Relaxed surfaces of Y2S3O12 (R-3c)

Miller indices refer to the conventional cell with roughly a = 9.2 Å, c = 23.8 Å. A slab's termination, or an adsorbate's site, needn't be the most stable one. Unless it was free, the lattice is the bulk crystal's, which may come from another functional.

A (01-12) slab (48 O, 12 S and 8 Y atoms), relaxed in r2SCAN:
68
Lattice="9.2155 0 0 0 9.5337 0 0 0 28.1228" pbc="T T F"
O 5.38 2.033 7.61
O 8.443 6.8 7.61
S 5.993 1.556 8.802
O 7.477 1.769 8.822
S 7.83 6.323 8.802
O 6.346 6.536 8.822
O 5.791 0.082 8.997
O 8.033 4.849 8.997
Y 9.074 3.042 9.55
Y 4.749 7.809 9.55
O 1.214 1.264 9.734
O 1.738 4.286 9.719
O 3.393 6.031 9.734
O 2.87 9.053 9.719
O 5.464 2.226 10.033
O 8.359 6.993 10.033
S 2.033 0.375 10.579
S 2.575 5.142 10.579
O 3.46 4.304 11.406
O 1.148 9.071 11.406
O 2.885 1.184 11.467
O 1.723 5.951 11.467
O 8.568 3.214 11.648
O 5.255 7.981 11.648
Y 4.621 2.5 12.021
Y 9.202 7.267 12.021
O 6.425 3.691 12.642
O 7.398 8.458 12.642
O 5.684 0.602 12.655
O 8.139 5.369 12.655
S 7.87 3.93 12.753
S 5.953 8.697 12.753
O 8.372 3.397 14.022
O 5.451 8.164 14.022
O 3.765 2.621 14.1
O 0.843 7.388 14.1
S 3.262 2.089 15.37
S 1.345 6.856 15.37
O 3.531 0.649 15.467
O 1.817 2.327 15.481
O 1.077 5.416 15.467
O 2.791 7.094 15.481
Y 0.013 3.519 16.102
Y 4.595 8.286 16.102
O 3.96 2.805 16.474
O 0.647 7.572 16.474
O 6.331 0.067 16.656
O 8.068 1.714 16.717
O 7.493 4.834 16.656
O 5.755 6.481 16.717
S 7.183 0.876 17.544
S 6.64 5.643 17.544
O 0.857 3.793 18.09
O 3.751 8.56 18.09
O 6.346 1.732 18.404
O 5.822 4.755 18.389
O 7.478 6.499 18.404
O 8.001 9.522 18.389
Y 4.467 2.977 18.573
Y 0.141 7.744 18.573
O 3.425 1.17 19.126
O 1.183 5.937 19.126
O 2.869 4.25 19.3
S 1.385 4.462 19.321
O 1.738 9.017 19.3
S 3.223 9.229 19.321
O 0.772 3.986 20.512
O 3.835 8.752 20.512
